Relaxed structures: P63/mmc Co(0001) on P63/mmc Sr(0001)

3 cells of Co(0001) on 1 of Sr(0001), with [01-10] along [11-20]; the film is strained by +0.1% and +0.1% in the plane and −0.1% along its normal. The learned potential PET-MAD placed the film on the substrate, for up to three pairs of terminations. DFT then relaxed up to 6 Å on each side of the interface, with the rest of the substrate held and the rest of the film rigid, and the same atoms of each slab alone.

The interface (Co18Sr4), relaxed in r2SCAN+rVV10:
22
Lattice="4.2755 0 0 -2.1377 3.7027 0 0 0 38.4" pbc="T T F"
Sr 0.009 2.471 7.63
Sr 2.146 1.243 11.079
Sr -0.014 2.472 14.561
Sr 2.117 1.24 18.171
Co -1.01 3.235 20.768
Co 3.296 0.743 20.859
Co 1.092 2.016 20.856
Co 1.836 0.761 22.758
Co -0.311 2.01 22.776
Co 1.854 3.228 22.776
Co 3.267 0.77 24.832
Co 1.129 2.004 24.833
Co -1.008 3.241 24.845
Co 1.842 0.772 26.8
Co -0.295 2.006 26.8
Co 1.842 3.24 26.8
Co 3.268 0.772 28.799
Co 1.13 2.006 28.799
Co -1.008 3.24 28.799
Co 1.842 0.772 30.799
Co -0.295 2.006 30.799
Co 1.842 3.24 30.799

The strained slab of P63/mmc Co(0001) alone (Co18), relaxed in r2SCAN+rVV10:
18
Lattice="4.2755 0 0 -2.1377 3.7027 0 0 0 23.04" pbc="T T F"
Co 3.26 0.761 6.564
Co 1.122 1.996 6.564
Co -1.016 3.23 6.564
Co 1.836 0.763 8.486
Co -0.302 1.997 8.486
Co 1.836 3.232 8.486
Co 3.261 0.763 10.552
Co 1.123 1.997 10.552
Co -1.014 3.231 10.552
Co 1.838 0.766 12.52
Co -0.3 2 12.52
Co 1.837 3.234 12.52
Co 3.263 0.766 14.519
Co 1.125 2 14.519
Co -1.013 3.234 14.519
Co 1.838 0.766 16.518
Co -0.3 2 16.518
Co 1.837 3.234 16.518
